Relaxed surfaces of MgCd4O5 (P-6m2)

Miller indices refer to the conventional cell with roughly a = 3.8 Å, c = 23.1 Å. A slab's termination, or an adsorbate's site, needn't be the most stable one. Unless it was free, the lattice is the bulk crystal's, which may come from another functional.

A (0001) slab (8 Cd, 2 Mg and 10 O atoms), relaxed in r2SCAN with the first 12 atoms held:
20
Lattice="3.8145 0 0 -1.9073 3.3035 0 0 0 35.2179" pbc="T T F"
Cd 0 2.202 11.942
O 0 0 12.073
Mg 0 0 14.214
O 0 2.202 14.192
O 0 0 16.411
Cd 0 2.202 16.411
Mg 0 0 18.608
O 0 2.202 18.63
O 0 0 20.749
Cd 0 2.202 20.88
Cd 0 0 23.214
O 0 2.202 23.241
O 0 0 7.2
Cd 0 2.202 7.204
Cd 0 0 9.603
O 0 2.202 9.58
O 0 0 25.618
Cd 0 2.202 25.639
Cd 0 0 28.01
O 0 2.202 28.032
